Relaxed structures: P-4m2 CdZnTe2(001) [zincblende (100)] on P212121 As2O5(100)

4 cells of CdZnTe2(001) on 1 of As2O5(100), with [010] along [010]; the film is strained by −2.3% and −4.3% in the plane and +3.9% along its normal. The learned potential PET-MAD placed the film on the substrate, for up to three pairs of terminations. DFT then relaxed up to 6 Å on each side of the interface, with the rest of the substrate held and the rest of the film rigid, and the same atoms of each slab alone.

The interface (32 As, 16 Cd, 80 O, 32 Te and 16 Zn atoms), relaxed in r2SCAN+rVV10:
176
Lattice="8.477 0 0 0 8.6553 0 0 0 60.48" pbc="T T F"
O 7.46 2.212 7.59
O 1.593 1.236 8.485
O 4.351 1.168 8.537
O 1.888 8.498 8.685
As 8.322 1.661 8.825
As 5.561 5.019 8.857
O 4.284 3.909 9.454
O 8.014 0.108 9.551
As 4.475 2.191 9.763
O 4.971 6.494 9.812
O 6.882 4.634 9.933
O 0.086 2.736 10.158
As 1.028 7.979 10.185
O 6.08 2.087 10.424
O 2.28 6.628 10.439
O 8.324 6.819 10.77
O 3.3 2.152 11.045
As 7.144 3.337 11.148
As 3.882 6.777 11.06
O 1.429 0.397 11.428
O 4.11 8.427 11.408
O 8.43 4.377 12.024
O 5.777 3.91 12.193
As 2.971 0.901 12.298
As 8.202 6.02 12.276
O 7.524 2.022 12.375
O 4.021 5.786 12.418
O 6.591 6.431 12.633
O 1.916 2.174 13.102
O 4.447 1.439 13.216
O 0.958 6.446 13.32
As 5.522 5.154 13.432
As 0.282 1.867 13.495
O 2.687 8.304 13.572
O 0.039 0.206 13.774
O 4.277 4.122 14.258
O 6.922 4.696 14.466
As 4.519 2.456 14.556
O 5.162 6.545 14.642
As 1.291 7.803 14.585
O 0.182 2.88 14.826
O 6.151 2.177 14.976
O 2.326 6.505 15.373
O 8.294 7.207 15.523
O 3.315 2.217 15.707
As 7.186 3.476 15.764
As 3.958 6.784 15.793
O 1.555 0.368 15.883
O 4.2 8.449 16.092
O 8.438 4.534 16.575
O 5.794 3.959 16.784
As 2.948 0.852 16.903
As 8.197 6.199 16.874
O 7.553 2.111 16.96
O 4.056 5.776 17.144
O 6.565 6.478 17.294
O 1.912 2.151 17.691
O 4.421 1.448 17.841
O 0.924 6.438 18.024
As 0.28 1.872 18.11
As 5.529 5.18 18.082
O 2.683 8.287 18.2
O 0.039 0.206 18.409
O 4.277 4.122 18.893
O 6.922 4.696 19.102
As 4.519 2.456 19.192
As 1.291 7.803 19.22
O 5.162 6.545 19.278
O 0.182 2.88 19.461
O 6.151 2.177 19.611
O 2.326 6.505 20.008
O 8.294 7.207 20.158
O 3.315 2.217 20.342
As 7.186 3.476 20.399
As 3.958 6.784 20.428
O 1.555 0.368 20.518
O 4.2 8.449 20.727
O 8.424 4.537 21.191
O 5.807 3.959 21.438
As 2.946 0.837 21.537
As 8.174 6.194 21.487
O 7.576 2.124 21.623
O 4.058 5.771 21.771
O 6.555 6.486 21.922
O 1.904 2.111 22.359
O 4.407 1.425 22.508
O 0.9 6.373 22.627
As 0.281 1.773 22.746
As 5.521 5.201 22.724
O 2.685 8.218 22.748
O 0.045 0.118 22.973
O 4.342 4.088 23.567
O 6.985 4.75 23.719
As 4.657 2.428 23.829
As 1.321 7.716 23.798
O 5.166 6.496 23.967
O 6.294 2.208 24.131
O 0.241 2.636 24.225
O 2.398 6.422 24.474
As 7.387 3.581 24.927
O 8.413 7.209 24.856
O 1.671 0.365 24.989
O 3.674 2.158 25.18
As 3.952 6.557 25.159
O 0.298 4.573 25.581
O 4.193 8.193 25.661
As 2.935 0.763 26.108
As 0.114 6.179 26.211
O 6.593 3.358 26.368
O 4.09 5.45 26.37
O 7.164 6.28 27.057
O 1.523 6.515 27.053
Zn 2.684 5.129 27.798
Zn 6.756 4.555 27.929
Te 0.531 4.138 29.283
Te 4.629 4.302 29.371
Te 3.829 8.522 29.419
Te 1.042 8.604 29.428
Cd 0.429 6.332 31.016
Cd 4.518 2.047 31.093
Cd 0.437 2.052 31.176
Cd 4.545 6.432 31.222
Te 6.7 2.083 32.87
Te 6.777 6.445 32.878
Te 2.507 2.119 33.017
Te 2.426 6.405 33.003
Zn 2.483 4.263 34.445
Zn 6.721 4.263 34.445
Zn 2.483 8.591 34.445
Zn 6.721 8.591 34.445
Te 0.363 4.264 35.986
Te 4.602 4.264 35.986
Te 0.363 8.592 35.986
Te 4.602 8.592 35.986
Cd 0.363 2.1 37.757
Cd 4.601 2.1 37.757
Cd 0.363 6.428 37.757
Cd 4.601 6.428 37.757
Te 2.482 2.1 39.578
Te 6.721 2.1 39.578
Te 2.482 6.427 39.578
Te 6.721 6.427 39.578
Zn 2.483 4.263 41.077
Zn 6.721 4.263 41.077
Zn 2.483 8.591 41.077
Zn 6.721 8.591 41.077
Te 0.363 4.264 42.618
Te 4.602 4.264 42.618
Te 0.363 8.592 42.618
Te 4.602 8.592 42.618
Cd 0.363 2.1 44.389
Cd 4.601 2.1 44.389
Cd 0.363 6.428 44.389
Cd 4.601 6.428 44.389
Te 2.482 2.1 46.21
Te 6.721 2.1 46.21
Te 2.482 6.427 46.21
Te 6.721 6.427 46.21
Zn 2.483 4.263 47.709
Zn 6.721 4.263 47.709
Zn 2.483 8.591 47.709
Zn 6.721 8.591 47.709
Te 0.372 4.261 49.241
Te 4.594 4.263 49.24
Te 0.355 8.59 49.24
Te 4.61 8.589 49.241
Cd 0.372 2.096 51.027
Cd 4.61 2.099 51.023
Cd 0.371 6.426 51.023
Cd 4.611 6.423 51.027
Te 2.492 1.826 52.892
Te 6.726 2.382 52.89
Zn 2.485 4.268 52.906
Te 6.73 6.154 52.892
Te 2.488 6.71 52.89
Zn 6.724 8.595 52.906

The strained slab of P-4m2 CdZnTe2(001) [zincblende (100)] alone (16 Cd, 32 Te and 16 Zn atoms), relaxed in r2SCAN+rVV10:
64
Lattice="8.477 0 0 0 8.6553 0 0 0 38.4" pbc="T T F"
Te 0.643 4.232 7.412
Te 4.234 4.234 7.413
Zn 6.677 4.234 7.377
Zn 2.44 8.565 7.378
Te 4.883 8.561 7.412
Te 8.473 8.56 7.412
Cd 0.321 2.069 9.227
Cd 4.56 2.07 9.226
Cd 0.322 6.397 9.226
Cd 4.56 6.398 9.227
Te 2.441 2.052 11.05
Te 6.679 2.077 11.05
Te 2.44 6.405 11.05
Te 6.679 6.379 11.05
Zn 2.441 4.228 12.549
Zn 6.68 4.228 12.549
Zn 2.441 8.555 12.549
Zn 6.68 8.555 12.549
Te 0.322 4.228 14.091
Te 4.56 4.228 14.091
Te 0.322 8.556 14.091
Te 4.56 8.556 14.091
Cd 0.321 2.064 15.861
Cd 4.56 2.064 15.861
Cd 0.321 6.392 15.861
Cd 4.56 6.392 15.861
Te 2.441 2.064 17.682
Te 6.679 2.064 17.682
Te 2.441 6.391 17.682
Te 6.679 6.391 17.682
Zn 2.441 4.228 19.181
Zn 6.68 4.228 19.181
Zn 2.441 8.555 19.181
Zn 6.68 8.555 19.181
Te 0.322 4.228 20.722
Te 4.56 4.228 20.722
Te 0.322 8.556 20.722
Te 4.56 8.556 20.722
Cd 0.321 2.064 22.493
Cd 4.56 2.064 22.493
Cd 0.321 6.392 22.493
Cd 4.56 6.392 22.493
Te 2.441 2.064 24.314
Te 6.679 2.064 24.314
Te 2.441 6.391 24.314
Te 6.679 6.391 24.314
Zn 2.441 4.228 25.813
Zn 6.68 4.228 25.813
Zn 2.441 8.555 25.813
Zn 6.68 8.555 25.813
Te 0.33 4.225 27.345
Te 4.552 4.227 27.344
Te 0.314 8.554 27.344
Te 4.569 8.553 27.345
Cd 0.331 2.06 29.131
Cd 4.568 2.063 29.127
Cd 0.33 6.39 29.127
Cd 4.569 6.388 29.131
Te 2.45 1.79 30.996
Te 6.685 2.346 30.994
Zn 2.444 4.232 31.01
Te 6.689 6.118 30.996
Te 2.446 6.674 30.994
Zn 6.683 8.559 31.01

The interface (32 As, 16 Cd, 80 O, 32 Te and 16 Zn atoms), relaxed in r2SCAN+rVV10:
176
Lattice="8.477 0 0 0 8.6553 0 0 0 60.48" pbc="T T F"
O 8.243 7.532 7.613
As 7.152 3.604 7.938
O 8.374 4.795 8.446
As 8.109 6.497 8.822
O 7.863 2.22 8.886
O 5.812 4.053 9.026
O 6.463 6.48 9.438
O 4.455 1.481 9.84
O 2.019 0.059 10.005
O 1.855 1.462 10.15
O 0.737 6.538 10.144
As 0.133 1.795 10.348
As 5.693 5.181 10.393
O 8.089 0.258 10.808
O 4.34 4.175 11.013
O 4.891 6.612 11.15
As 4.524 2.396 11.153
O 6.987 4.863 11.443
As 1.076 7.853 11.357
O 0.18 3.012 11.517
O 6.204 2.307 11.67
O 2.277 6.564 11.99
O 8.23 7.183 12.374
O 3.416 2.224 12.456
As 3.874 6.798 12.5
As 7.193 3.47 12.602
O 1.51 0.391 12.653
O 4.178 8.437 12.81
O 8.459 4.493 13.44
As 2.953 0.875 13.631
O 5.804 3.92 13.616
O 7.585 2.065 13.696
As 8.188 6.153 13.695
O 4.058 5.778 13.819
O 6.565 6.478 14.062
O 1.912 2.151 14.459
O 4.421 1.448 14.609
O 0.924 6.438 14.793
As 0.28 1.872 14.879
As 5.529 5.18 14.851
O 2.683 8.287 14.969
O 0.039 0.206 15.178
O 4.277 4.122 15.661
O 6.922 4.696 15.87
As 4.519 2.456 15.96
O 5.162 6.545 16.046
As 1.291 7.803 15.989
O 0.182 2.88 16.23
O 6.151 2.177 16.38
O 2.326 6.505 16.777
O 8.294 7.207 16.927
O 3.315 2.217 17.111
As 7.186 3.476 17.168
As 3.958 6.784 17.197
O 1.555 0.368 17.287
O 4.2 8.449 17.495
O 8.438 4.534 17.979
O 5.794 3.959 18.188
As 2.948 0.852 18.306
As 8.197 6.199 18.278
O 7.553 2.111 18.364
O 4.056 5.776 18.548
O 6.565 6.478 18.697
O 1.912 2.151 19.094
O 4.421 1.448 19.244
O 0.924 6.438 19.428
As 0.28 1.872 19.514
As 5.529 5.18 19.486
O 2.683 8.287 19.604
O 0.039 0.206 19.813
O 4.277 4.122 20.296
O 6.922 4.696 20.505
As 4.519 2.456 20.595
As 1.291 7.803 20.624
O 5.162 6.545 20.681
O 0.182 2.88 20.865
O 6.151 2.177 21.015
O 2.312 6.52 21.421
O 8.305 7.24 21.612
O 3.29 2.237 21.707
As 7.169 3.478 21.823
As 3.953 6.771 21.82
O 1.552 0.373 21.906
O 4.183 8.442 22.101
O 8.411 4.58 22.609
O 5.755 3.962 22.782
As 2.949 0.889 22.872
As 8.05 6.212 22.908
O 7.556 2.154 23.095
O 3.992 5.717 23.123
O 6.432 6.519 23.235
O 1.877 2.116 23.69
O 4.398 1.447 23.843
As 5.473 5.168 24.129
As 0.277 1.875 24.249
O 2.711 8.253 24.18
O 0.601 6.378 24.279
O 0.063 0.145 24.435
O 4.188 4.066 24.908
O 6.815 4.762 25.09
As 1.373 7.743 25.086
As 4.391 2.41 25.237
O 4.973 6.563 25.232
O 0.181 2.632 25.707
O 2.215 6.421 25.984
O 2.979 2.051 26.135
O 5.712 2.058 26.166
Zn 7.047 3.451 26.414
As 3.877 6.553 26.514
O 1.261 0 26.677
O 3.998 8.299 26.752
As 2.813 0.783 27.408
O 4.159 5.551 27.753
Zn 0.336 7.936 28.551
Te 6.345 7.943 28.962
Te 7.111 3.599 29.142
Te 1.41 3.457 29.232
Te 2.477 7.598 29.814
Cd 6.386 5.898 30.838
Cd 6.375 1.299 30.891
Cd 1.957 1.345 31.126
Cd 2.004 5.293 31.294
Te 4.238 1.37 32.775
Te 4.315 5.603 32.801
Te 8.336 1.325 32.905
Te 8.302 5.648 32.91
Zn 4.21 3.484 34.351
Zn 8.448 3.484 34.351
Zn 4.21 7.811 34.351
Zn 8.448 7.811 34.351
Te 2.09 3.484 35.892
Te 6.329 3.484 35.892
Te 2.09 7.812 35.892
Te 6.329 7.812 35.892
Cd 2.09 1.32 37.663
Cd 6.328 1.32 37.663
Cd 2.09 5.648 37.663
Cd 6.328 5.648 37.663
Te 4.209 1.32 39.484
Te 8.448 1.32 39.484
Te 4.209 5.648 39.484
Te 8.448 5.648 39.484
Zn 4.21 3.484 40.983
Zn 8.448 3.484 40.983
Zn 4.21 7.811 40.983
Zn 8.448 7.811 40.983
Te 2.09 3.484 42.524
Te 6.329 3.484 42.524
Te 2.09 7.812 42.524
Te 6.329 7.812 42.524
Cd 2.09 1.32 44.295
Cd 6.328 1.32 44.295
Cd 2.09 5.648 44.295
Cd 6.328 5.648 44.295
Te 4.209 1.32 46.116
Te 8.448 1.32 46.116
Te 4.209 5.648 46.116
Te 8.448 5.648 46.116
Zn 4.21 3.484 47.615
Zn 8.448 3.484 47.615
Zn 4.21 7.811 47.615
Zn 8.448 7.811 47.615
Te 2.083 3.483 49.145
Te 6.337 3.481 49.147
Te 2.099 7.809 49.147
Te 6.321 7.811 49.145
Cd 2.098 1.319 50.929
Cd 6.338 1.316 50.933
Cd 2.099 5.644 50.933
Cd 6.337 5.647 50.929
Te 8.457 1.046 52.798
Te 4.215 1.602 52.796
Zn 8.451 3.488 52.812
Te 4.219 5.374 52.798
Te 8.453 5.93 52.796
Zn 4.213 7.816 52.812
